Relaxed structures: Im-3m Ta(110) on Pca21 Bi2MoO6(100)

12 cells of Ta(110) on 1 of Bi2MoO6(100), with [1-1-1] along [001]; the film is strained by +0.3% and −4.1% in the plane and +2.0% along its normal. The learned potential PET-MAD placed the film on the substrate, for up to three pairs of terminations. DFT then relaxed up to 6 Å on each side of the interface, with the rest of the substrate held and the rest of the film rigid, and the same atoms of each slab alone.

The interface (Bi28Mo14O84Ta60), relaxed in r2SCAN+rVV10:
186
Lattice="5.4732 0 0 0 16.1837 0 0 0 44.8" pbc="T T F"
O 1.388 3.936 7.244
O 3.586 8.004 7.325
O 0.902 16.088 7.357
O 3.848 11.896 7.707
O 0.733 13.334 7.661
O 3.807 5.182 7.938
Bi 5.079 6.893 8.153
Bi 2.241 14.816 8.224
Mo 2.512 4.048 8.524
Mo 5.298 12.094 8.611
Bi 0.128 1.257 8.815
Bi 2.868 9.384 8.819
O 0.443 10.417 8.787
O 2.944 2.339 8.861
O 1.526 4.748 9.844
O 4.346 7.994 9.905
O 1.915 12.646 9.862
O 1.549 16.076 9.926
O 1.623 8.059 10.025
O 4.31 16.15 9.981
O 4.697 12.695 10.187
O 4.221 4.329 10.402
O 0.606 2.365 10.903
O 3.387 10.49 10.898
Bi 2.805 1.182 11.243
Bi 0.122 9.237 11.282
Mo 2.813 12.214 11.312
Mo 0.114 4.093 11.44
Bi 2.712 6.739 11.482
Bi 5.445 14.879 11.511
O 0.562 5.871 11.857
O 3.238 13.934 11.854
O 1.498 11.825 12.429
O 2.051 3.772 12.518
O 1.563 0.031 12.681
O 4.346 8.113 12.684
O 4.282 0.02 12.803
O 1.613 8.12 12.792
O 4.769 3.781 12.991
O 4.203 11.854 13.088
O 0.512 13.889 13.749
O 3.339 5.826 13.819
Bi 0.076 6.828 14.026
Bi 2.755 14.916 14.008
Mo 2.839 4.055 14.074
Bi 0.018 1.268 14.235
Bi 2.813 9.356 14.216
Mo 0.102 12.129 14.169
O 0.602 10.358 14.424
O 3.249 2.294 14.493
O 1.467 4.33 15.154
O 2.032 12.403 15.251
O 1.545 16.163 15.439
O 1.613 8.064 15.529
O 4.35 8.064 15.45
O 4.282 16.163 15.54
O 4.769 12.403 15.729
O 4.203 4.33 15.825
O 0.512 2.294 16.486
O 3.339 10.358 16.556
Bi 2.755 1.268 16.745
Bi 0.076 9.356 16.763
Mo 2.839 12.129 16.811
Mo 0.102 4.055 16.906
Bi 2.813 6.828 16.954
Bi 0.018 14.916 16.972
O 0.602 5.826 17.161
O 3.249 13.889 17.23
O 1.467 11.854 17.891
O 2.032 3.781 17.988
O 1.545 0.02 18.176
O 4.35 8.12 18.188
O 4.282 0.02 18.278
O 1.613 8.12 18.266
O 4.769 3.781 18.466
O 4.203 11.854 18.563
O 0.512 13.889 19.224
O 3.339 5.826 19.293
Mo 2.839 4.055 19.548
Bi 0.076 6.828 19.5
Bi 2.755 14.916 19.482
Mo 0.102 12.129 19.643
Bi 0.018 1.268 19.709
Bi 2.813 9.356 19.691
O 0.602 10.358 19.898
O 3.249 2.294 19.968
O 1.467 4.33 20.629
O 2.032 12.403 20.725
O 4.281 8.075 20.916
O 1.553 8.02 20.978
O 1.586 16.138 20.995
O 4.346 16.168 21.033
O 4.624 12.414 21.241
O 4.316 4.523 21.297
O 0.531 2.239 22.122
Bi 3.001 6.742 22.235
O 2.737 10.292 22.178
Mo 3.051 12.049 22.169
Bi 2.889 1.137 22.405
Mo 0.083 3.93 22.444
Bi 0.374 9.093 22.461
Bi 0.174 14.95 22.468
O 2.495 13.61 22.984
O 1.208 5.138 23.146
O 4.756 7.357 23.35
O 1.838 7.959 23.672
O 4.141 15.964 23.707
O 1.535 16.113 23.691
O 4.557 3.688 23.941
O 4.234 11.884 23.901
O 1.441 11.201 24.412
O 2.197 2.666 24.813
O 0.455 13.793 24.813
Bi 2.744 14.748 24.894
Bi 0.557 6.673 24.958
Mo 0.093 12.045 25.064
Bi 0.45 1.57 25.619
Mo 3.641 3.504 25.706
Bi 4.198 9.336 25.887
O 4.178 5.338 25.966
O 3.398 1.784 26.955
O 2.211 4.301 26.975
O 5.423 12.532 27.007
O 4.356 15.242 27.004
O 1.761 7.085 27.083
O 2.635 12.512 27.053
Ta 3.991 5.304 28.028
Ta 3.021 0.088 28.225
Ta 2.411 10.845 28.235
Ta 4.039 13.585 28.247
Ta 0.325 16.139 28.227
Ta 2.046 2.734 28.328
Ta 4.804 2.659 28.299
Ta 1.23 5.476 28.331
Ta 3.113 8.061 28.272
Ta 0.385 8.18 28.281
Ta 5.125 10.852 28.262
Ta 1.334 13.549 28.314
Ta 1.264 1.328 30.643
Ta 3.994 1.353 30.636
Ta 0.37 4.033 30.621
Ta 3.099 4.054 30.636
Ta 4.975 6.713 30.559
Ta 2.245 6.756 30.65
Ta 4.135 9.422 30.591
Ta 1.39 9.471 30.625
Ta 3.184 12.139 30.63
Ta 0.447 12.163 30.637
Ta 2.253 14.853 30.631
Ta 4.989 14.852 30.625
Ta 2.276 2.679 33.003
Ta 5.012 2.679 33.003
Ta 1.363 5.376 33.003
Ta 4.1 5.376 33.003
Ta 0.451 8.073 33.003
Ta 3.188 8.073 33.003
Ta 2.276 10.771 33.003
Ta 5.012 10.771 33.003
Ta 1.363 13.468 33.003
Ta 4.1 13.468 33.003
Ta 0.451 16.165 33.003
Ta 3.188 16.165 33.003
Ta 1.366 1.329 35.402
Ta 4.103 1.329 35.402
Ta 0.454 4.026 35.402
Ta 3.191 4.026 35.402
Ta 2.278 6.723 35.402
Ta 5.015 6.723 35.402
Ta 1.366 9.421 35.402
Ta 4.103 9.421 35.402
Ta 0.454 12.118 35.402
Ta 3.191 12.118 35.402
Ta 2.278 14.815 35.402
Ta 5.015 14.815 35.402
Ta 2.28 2.677 37.659
Ta 5.017 2.677 37.659
Ta 1.368 5.374 37.659
Ta 4.105 5.374 37.659
Ta 0.456 8.071 37.659
Ta 3.192 8.071 37.659
Ta 2.28 10.768 37.659
Ta 5.017 10.768 37.659
Ta 1.368 13.466 37.659
Ta 4.105 13.466 37.659
Ta 0.456 16.163 37.659
Ta 3.192 16.163 37.659

The strained slab of Im-3m Ta(110) alone (Ta60), relaxed in r2SCAN+rVV10:
60
Lattice="5.4732 0 0 0 16.1837 0 0 0 22.4" pbc="T T F"
Ta 1.967 2.657 6.536
Ta 4.703 2.656 6.536
Ta 1.054 5.354 6.536
Ta 3.791 5.354 6.536
Ta 0.142 8.051 6.536
Ta 2.879 8.051 6.536
Ta 1.967 10.749 6.536
Ta 4.703 10.748 6.536
Ta 1.054 13.446 6.536
Ta 3.791 13.446 6.536
Ta 0.142 16.142 6.536
Ta 2.879 16.143 6.536
Ta 1.055 1.308 8.832
Ta 3.791 1.308 8.833
Ta 0.142 4.005 8.832
Ta 2.879 4.005 8.833
Ta 1.967 6.702 8.833
Ta 4.703 6.702 8.833
Ta 1.055 9.399 8.832
Ta 3.791 9.399 8.833
Ta 0.142 12.097 8.832
Ta 2.879 12.097 8.833
Ta 1.967 14.794 8.832
Ta 4.704 14.794 8.833
Ta 1.968 2.656 11.202
Ta 4.704 2.656 11.202
Ta 1.055 5.353 11.202
Ta 3.792 5.353 11.202
Ta 0.143 8.05 11.202
Ta 2.88 8.05 11.202
Ta 1.968 10.748 11.202
Ta 4.704 10.748 11.202
Ta 1.055 13.445 11.202
Ta 3.792 13.445 11.202
Ta 0.143 16.142 11.202
Ta 2.88 16.142 11.202
Ta 1.058 1.306 13.601
Ta 3.795 1.306 13.601
Ta 0.146 4.003 13.601
Ta 2.883 4.003 13.601
Ta 1.97 6.7 13.601
Ta 4.707 6.7 13.601
Ta 1.058 9.398 13.601
Ta 3.795 9.398 13.601
Ta 0.146 12.095 13.601
Ta 2.883 12.095 13.601
Ta 1.97 14.792 13.601
Ta 4.707 14.792 13.601
Ta 1.972 2.653 15.858
Ta 4.709 2.653 15.858
Ta 1.06 5.351 15.858
Ta 3.797 5.351 15.858
Ta 0.148 8.048 15.858
Ta 2.884 8.048 15.858
Ta 1.972 10.745 15.858
Ta 4.709 10.745 15.858
Ta 1.06 13.443 15.858
Ta 3.797 13.443 15.858
Ta 0.148 16.14 15.858
Ta 2.884 16.14 15.858

The interface (Bi28Mo14O84Ta60), relaxed in r2SCAN+rVV10:
186
Lattice="5.4732 0 0 0 16.1837 0 0 0 43.2" pbc="T T F"
O 1.624 3.781 6.715
O 3.43 8.178 6.822
O 3.705 16.052 6.913
O 3.981 12.137 7.094
O 3.804 5.355 7.425
O 0.824 13.597 7.396
Bi 5.026 7.144 7.555
Bi 5.065 1.064 7.958
Mo 2.658 4.096 8.027
O 0.509 10.443 7.982
Mo 5.419 12.181 8.046
Bi 2.826 14.689 8.244
Bi 2.803 9.565 8.33
O 3.338 2.436 8.424
O 1.487 16.095 9.246
O 1.557 4.737 9.262
O 4.358 8.046 9.375
O 1.954 12.257 9.355
O 1.628 8.136 9.467
O 4.222 16.116 9.564
O 4.722 12.564 9.675
O 4.208 4.489 9.912
O 0.53 2.418 10.281
Bi 2.562 1.271 10.643
O 3.418 10.359 10.567
Bi 0.109 9.263 10.779
Mo 0.1 4.115 10.911
Bi 2.722 6.794 10.909
Mo 2.841 12.104 10.854
Bi 5.439 14.885 11.024
O 3.192 13.905 11.232
O 0.62 5.869 11.326
O 2.038 3.732 11.996
O 1.507 11.815 11.98
O 1.528 0.029 12.139
O 4.361 8.111 12.161
O 4.282 0.02 12.279
O 1.613 8.12 12.268
O 4.769 3.781 12.467
O 4.203 11.854 12.564
O 0.512 13.889 13.225
O 3.339 5.826 13.294
Mo 2.839 4.055 13.549
Bi 0.076 6.828 13.502
Bi 2.755 14.916 13.483
Mo 0.102 12.129 13.644
Bi 0.018 1.268 13.71
Bi 2.813 9.356 13.692
O 0.602 10.358 13.899
O 3.249 2.294 13.969
O 1.467 4.33 14.63
O 2.032 12.403 14.727
O 4.35 8.064 14.926
O 1.545 16.163 14.915
O 1.613 8.064 15.005
O 4.282 16.163 15.016
O 4.769 12.403 15.204
O 4.203 4.33 15.301
O 0.512 2.294 15.962
O 3.339 10.358 16.032
Bi 2.755 1.268 16.22
Bi 0.076 9.356 16.239
Mo 2.839 12.129 16.286
Mo 0.102 4.055 16.381
Bi 2.813 6.828 16.429
Bi 0.018 14.916 16.448
O 0.602 5.826 16.636
O 3.249 13.889 16.706
O 1.467 11.854 17.367
O 2.032 3.781 17.464
O 1.545 0.02 17.652
O 1.613 8.12 17.742
O 4.35 8.12 17.663
O 4.282 0.02 17.753
O 4.769 3.781 17.941
O 4.203 11.854 18.038
O 0.512 13.889 18.699
O 3.339 5.826 18.769
Mo 2.839 4.055 19.023
Bi 0.076 6.828 18.976
Bi 2.755 14.916 18.957
Mo 0.102 12.129 19.119
Bi 0.018 1.268 19.185
Bi 2.813 9.356 19.166
O 3.249 2.294 19.443
O 0.602 10.358 19.373
O 1.467 4.33 20.104
O 2.032 12.403 20.201
O 1.574 0.007 20.402
O 1.658 8.052 20.487
O 4.399 8.059 20.483
O 4.285 16.157 20.471
O 4.771 12.379 20.696
O 4.179 4.427 20.765
O 0.375 2.266 21.428
O 3.311 10.343 21.528
Bi 2.841 1.315 21.606
Bi 0.08 9.441 21.738
Mo 2.941 12.147 21.717
Mo 0.025 4.021 21.877
Bi 0.036 14.96 21.91
Bi 2.789 6.968 21.974
O 0.806 5.6 22.233
O 3.461 13.832 22.244
O 1.714 11.936 23.075
O 4.3 0.113 23.155
O 1.578 0.158 23.181
O 1.43 8.152 23.168
O 4.223 8.351 23.304
O 1.678 3.241 23.392
O 4.436 3.754 23.41
O 4.637 11.325 23.679
O 0.513 14.041 24.074
Bi 0.341 1.586 24.388
Bi 2.887 15.071 24.411
Bi 0.072 7.037 24.476
Bi 3.047 9.965 24.484
Mo 2.857 3.914 24.618
Mo 0.466 12.341 24.591
O 2.969 5.747 24.777
O 3.74 2.368 25.706
O 2.529 7.926 25.849
O 0.737 10.442 25.824
O 0.79 4.381 25.948
O 4.398 12.976 25.901
O 5.293 15.786 25.913
Ta 2.869 6.016 26.81
Ta 2.094 3.092 27.04
Ta 1.013 8.647 27.129
Ta 3.872 0.503 27.154
Ta 4.679 11.248 27.173
Ta 2.946 13.899 27.21
Ta 0.222 14.047 27.167
Ta 1.178 0.478 27.253
Ta 4.844 3.216 27.262
Ta 0.112 5.88 27.278
Ta 3.777 8.614 27.287
Ta 1.932 11.343 27.27
Ta 2.943 1.83 29.506
Ta 1.057 4.535 29.529
Ta 3.795 4.578 29.485
Ta 1.942 7.254 29.504
Ta 0.129 9.924 29.544
Ta 3.788 12.639 29.548
Ta 4.749 15.359 29.547
Ta 0.2 1.858 29.56
Ta 4.69 7.24 29.567
Ta 2.869 9.959 29.599
Ta 1.051 12.66 29.569
Ta 2.018 15.311 29.552
Ta 1.051 0.488 31.921
Ta 3.788 0.488 31.921
Ta 1.963 3.186 31.921
Ta 4.7 3.186 31.921
Ta 0.139 5.883 31.921
Ta 2.876 5.883 31.921
Ta 1.051 8.58 31.921
Ta 3.788 8.58 31.921
Ta 1.963 11.277 31.921
Ta 4.7 11.277 31.921
Ta 0.139 13.975 31.921
Ta 2.876 13.975 31.921
Ta 0.142 1.838 34.32
Ta 2.878 1.838 34.32
Ta 1.054 4.535 34.32
Ta 3.791 4.535 34.32
Ta 1.966 7.233 34.32
Ta 4.703 7.233 34.32
Ta 0.142 9.93 34.32
Ta 2.878 9.93 34.32
Ta 1.054 12.627 34.32
Ta 3.791 12.627 34.32
Ta 1.966 15.325 34.32
Ta 4.703 15.325 34.32
Ta 1.056 0.49 36.577
Ta 3.792 0.49 36.577
Ta 1.968 3.188 36.577
Ta 4.705 3.188 36.577
Ta 0.144 5.885 36.577
Ta 2.88 5.885 36.577
Ta 1.056 8.582 36.577
Ta 3.792 8.582 36.577
Ta 1.968 11.28 36.577
Ta 4.705 11.28 36.577
Ta 0.144 13.977 36.577
Ta 2.88 13.977 36.577
